Relaxed crystal structures

Bi2CoMnO6 (C2/c), relaxed in r2SCAN+U:
{"group": "C2/c", "cell": {"a": 9.548, "b": 5.445, "c": 9.645, "beta": 107.97}, "sites": [["Bi", "8f", 0.1328, 0.2183, 0.6251], ["Co", "4e", 0, 0.2428, 0.25], ["Mn", "4c", 0.25, 0.25, 0], ["O", "8f", 0.0921, 0.1922, 0.0808], ["O", "8f", 0.1522, 0.0412, 0.8413], ["O", "8f", 0.1617, 0.4628, 0.3879]]}

Lu2CoMnO6 (P21/c), relaxed in r2SCAN+U:
{"group": "P2_1/n", "cell": {"a": 5.166, "b": 5.534, "c": 7.458, "beta": 90.52}, "sites": [["Lu", "4e", 0.977, 0.0752, 0.2515], ["Co", "2b", 0.5, 0, 0], ["Mn", "2c", 0, 0.5, 0], ["O", "4e", 0.1209, 0.455, 0.2403], ["O", "4e", 0.6999, 0.3166, 0.0562], ["O", "4e", 0.6761, 0.2933, 0.4356]]}

Bi2CoMnO6 (P21/c), relaxed in r2SCAN+U:
{"group": "P2_1/n", "cell": {"a": 5.358, "b": 5.704, "c": 7.738, "beta": 89.91}, "sites": [["Bi", "4e", 0.992, 0.0608, 0.2641], ["Co", "2b", 0.5, 0, 0], ["Mn", "2c", 0, 0.5, 0], ["O", "4e", 0.0844, 0.4645, 0.2395], ["O", "4e", 0.7009, 0.3152, 0.028], ["O", "4e", 0.6979, 0.2726, 0.4471]]}

Tl2CoMnO6 (P21/c), relaxed in r2SCAN+U:
{"group": "P2_1/n", "cell": {"a": 5.32, "b": 5.422, "c": 7.728, "beta": 89.78}, "sites": [["Tl", "4e", 0.9844, 0.0489, 0.2502], ["Co", "2b", 0.5, 0, 0], ["Mn", "2c", 0, 0.5, 0], ["O", "4e", 0.1087, 0.4523, 0.2372], ["O", "4e", 0.7098, 0.3074, 0.0568], ["O", "4e", 0.6857, 0.2904, 0.4391]]}

Tl2CoMnO6 (R3), relaxed in r2SCAN+U:
{"group": "R3", "cell": {"a": 5.394, "c": 13.484}, "sites": [["Tl", "3a", 0, 0, 0.288], ["Tl", "3a", 0, 0, 0.789], ["Mn", "3a", 0, 0, 0.0213], ["Co", "3a", 0, 0, 0.5239], ["O", "9b", 0.0602, 0.3246, 0.0976], ["O", "9b", 0.6417, 0.9247, 0.6017]]}

Pb2CoMnO6 (R3), relaxed in r2SCAN+U:
{"group": "R3", "cell": {"a": 5.423, "c": 14.224}, "sites": [["Pb", "3a", 0, 0, 0.305], ["Pb", "3a", 0, 0, 0.7821], ["Mn", "3a", 0, 0, 0.013], ["Co", "3a", 0, 0, 0.522], ["O", "9b", 0.1076, 0.3304, 0.0835], ["O", "9b", 0.6447, 0.9368, 0.5937]]}

CoMnIn2O6 (R3), relaxed in r2SCAN+U:
{"group": "R3", "cell": {"a": 5.267, "c": 13.831}, "sites": [["In", "3a", 0, 0, 0.288], ["In", "3a", 0, 0, 0.7826], ["Mn", "3a", 0, 0, -0.0057], ["Co", "3a", 0, 0, 0.5042], ["O", "9b", 0.0467, 0.3321, 0.0659], ["O", "9b", 0.6314, 0.939, 0.5718]]}
